Relaxed structures: Fm-3m Ir2P(100) on Fm-3m LuS(100)

1 cell of Ir2P(100) on 1 of LuS(100), with [01-1] along [011]; the film is strained by −3.5% and −3.5% in the plane and +1.2% along its normal. The learned potential PET-MAD placed the film on the substrate, for up to three pairs of terminations. DFT then relaxed up to 6 Å on each side of the interface, with the rest of the substrate held and the rest of the film rigid, and the same atoms of each slab alone.

The interface (10 Ir, 5 Lu, 5 P and 5 S atoms), relaxed in r2SCAN+rVV10:
25
Lattice="3.7756 0 0 0 3.7756 0 0 0 40.32" pbc="T T F"
S 1.89 1.886 6.889
Lu 0.002 3.773 7.21
Lu 1.888 1.888 9.712
S 0 0.001 9.773
Lu 0 0 12.408
S 1.888 1.888 12.408
Lu 1.889 1.885 15.127
S 0.002 3.773 15.078
S 1.893 1.878 17.681
Lu 0.006 3.764 18.775
Ir 0.007 1.874 20.929
Ir 1.895 3.76 20.928
P 1.896 1.87 22.344
Ir 0.008 1.868 23.781
Ir 1.896 3.757 23.78
P 0.009 3.755 25.181
Ir 0.009 1.867 26.587
Ir 1.897 3.755 26.587
P 1.897 1.867 27.986
Ir 0.01 1.867 29.365
Ir 1.897 3.755 29.365
P 0.009 3.756 30.792
Ir 0.008 1.866 32.176
Ir 1.896 3.754 32.177
P 1.895 1.866 33.516

The strained slab of Fm-3m Ir2P(100) alone (10 Ir and 5 P atoms), relaxed in r2SCAN+rVV10:
15
Lattice="3.7756 0 0 0 3.7756 0 0 0 25.6" pbc="T T F"
Ir 0.015 1.859 6.527
Ir 1.905 3.746 6.525
P 1.902 1.858 7.883
Ir 0.014 1.857 9.292
Ir 1.901 3.745 9.291
P 0.013 3.745 10.698
Ir 0.013 1.857 12.087
Ir 1.901 3.745 12.087
P 1.901 1.857 13.486
Ir 0.014 1.857 14.865
Ir 1.902 3.744 14.865
P 0.013 3.745 16.292
Ir 0.013 1.855 17.676
Ir 1.901 3.744 17.677
P 1.899 1.855 19.016
